Relaxed surfaces of BaNbO3 (Pm-3m)

Miller indices refer to the conventional cell with roughly a = 4.1 Å. A slab's termination, or an adsorbate's site, needn't be the most stable one. Unless it was free, the lattice is the bulk crystal's, which may come from another functional.

A (210) slab with H added as an adsorbate (10 Ba, 1 H, 10 Nb and 30 O atoms), relaxed in r2SCAN with the first 28 atoms held:
51
Lattice="8.2005 0 0 0 9.1684 0 0 0 24.9684" pbc="T T F"
O 1.964 4.297 6.732
Ba 0.296 9.152 6.705
O 6.134 0.473 7.607
O 8.08 2.505 7.719
O 4.151 2.689 7.736
Nb 2.198 2.781 7.689
O 6.235 7.001 7.723
O 1.895 7.296 7.761
Nb 6.149 2.35 7.881
Ba 4.021 5.571 8.223
Ba 0.053 5.407 8.353
O 2.054 0.877 8.554
Nb 6.135 8.196 9.144
O 6.138 3.762 9.322
O 4.111 8.248 9.382
Nb 2.094 8.256 9.375
O 8.148 8.361 9.358
O 1.96 3.606 9.484
O 6.147 6.442 10.315
O 2.047 6.375 10.371
Ba 0.072 1.816 10.465
Ba 4.042 1.794 10.508
O 6.12 0.062 11.181
O 4.075 4.556 11.217
Nb 6.13 4.603 11.186
Nb 2.03 4.565 11.282
O 8.175 4.612 11.252
O 2.02 9.107 11.288
Ba 4.146 7.353 12.05
Ba 8.128 7.358 12.042
O 2.04 2.729 12.141
O 6.146 2.787 12.085
O 6.114 5.527 12.974
O 4.053 0.859 13.057
Nb 6.186 0.896 13.084
O 0 0.955 13.076
O 2.056 5.334 13.16
Nb 2.03 1.036 13.26
O 6.105 8.25 13.84
Ba 4.183 3.726 14.088
Ba 8.08 3.583 14.307
O 2.056 8.504 14.391
Nb 1.979 6.622 14.628
O 5.979 1.807 14.71
O 2.169 2.073 14.788
O 0.02 6.406 14.754
O 4.036 6.564 14.798
Nb 6.16 6.4 14.889
O 6.106 4.76 15.647
Ba 4.29 0.027 15.75
H 6.078 7.512 16.41

A (210) slab with H added as an adsorbate (10 Ba, 1 H, 10 Nb and 30 O atoms), relaxed in r2SCAN with the first 28 atoms held:
51
Lattice="8.2005 0 0 0 9.1684 0 0 0 24.9684" pbc="T T F"
O 1.964 4.297 6.732
Ba 0.296 9.152 6.705
O 6.134 0.473 7.607
O 8.08 2.505 7.719
O 4.151 2.689 7.736
Nb 2.198 2.781 7.689
O 6.235 7.001 7.723
O 1.895 7.296 7.761
Nb 6.149 2.35 7.881
Ba 4.021 5.571 8.223
Ba 0.053 5.407 8.353
O 2.054 0.877 8.554
Nb 6.135 8.196 9.144
O 6.138 3.762 9.322
O 4.111 8.248 9.382
Nb 2.094 8.256 9.375
O 8.148 8.361 9.358
O 1.96 3.606 9.484
O 6.147 6.442 10.315
O 2.047 6.375 10.371
Ba 0.072 1.816 10.465
Ba 4.042 1.794 10.508
O 6.12 0.062 11.181
O 4.075 4.556 11.217
Nb 6.13 4.603 11.186
Nb 2.03 4.565 11.282
O 8.175 4.612 11.252
O 2.02 9.107 11.288
O 6.142 2.787 12.101
Ba 4.124 7.346 12.055
Ba 8.165 7.361 12.054
O 2.041 2.722 12.205
O 4.08 0.83 13.031
O 6.054 5.545 12.997
Nb 6.175 0.916 13.084
O 8.195 0.947 13.083
O 2.084 5.416 13.097
Nb 2.013 0.948 13.197
O 2.054 8.281 14.049
O 6.134 8.265 13.966
Ba 4.104 3.695 14.179
Ba 8.16 3.478 14.518
O 5.965 1.809 14.748
Nb 2.019 6.444 14.721
Nb 6.208 6.329 14.771
O 0.02 6.364 14.761
O 2.243 1.807 14.86
O 4.04 6.523 14.888
Ba 4.187 0.038 15.608
H 2.038 4.816 15.764
O 6.128 4.802 15.758

A (210) slab (10 Ba, 10 Nb and 30 O atoms), relaxed in r2SCAN with the first 28 atoms held:
50
Lattice="8.2005 0 0 0 9.1684 0 0 0 24.9684" pbc="T T F"
O 1.964 4.297 6.732
Ba 0.296 9.152 6.705
O 6.134 0.473 7.607
O 8.08 2.505 7.719
O 4.151 2.689 7.736
Nb 2.198 2.781 7.689
O 6.235 7.001 7.723
O 1.895 7.296 7.761
Nb 6.149 2.35 7.881
Ba 4.021 5.571 8.223
Ba 0.053 5.407 8.353
O 2.054 0.877 8.554
Nb 6.135 8.196 9.144
O 6.138 3.762 9.322
O 4.111 8.248 9.382
Nb 2.094 8.256 9.375
O 8.148 8.361 9.358
O 1.96 3.606 9.484
O 6.147 6.442 10.315
O 2.047 6.375 10.371
Ba 0.072 1.816 10.465
Ba 4.042 1.794 10.508
O 6.12 0.062 11.181
O 4.075 4.556 11.217
Nb 6.13 4.603 11.186
Nb 2.03 4.565 11.282
O 8.175 4.612 11.252
O 2.02 9.107 11.288
Ba 4.174 7.353 12.004
Ba 8.142 7.373 11.961
O 6.147 2.794 12.098
O 2.047 2.726 12.152
O 6.062 5.566 12.983
O 4.046 0.807 13.108
O 0.011 0.92 13.088
Nb 6.195 0.911 13.094
O 2.038 5.401 13.151
Nb 2.036 0.972 13.322
O 6.152 8.292 13.913
Ba 4.155 3.763 14.117
Ba 8.124 3.594 14.254
Nb 2.05 6.817 14.588
O 5.993 1.872 14.708
O 2.137 2.164 14.745
O 0.051 6.483 14.73
Nb 6.299 6.388 14.782
O 3.979 6.661 14.752
O 2.035 8.695 14.862
O 6.066 4.869 15.735
Ba 4.398 0.016 15.766
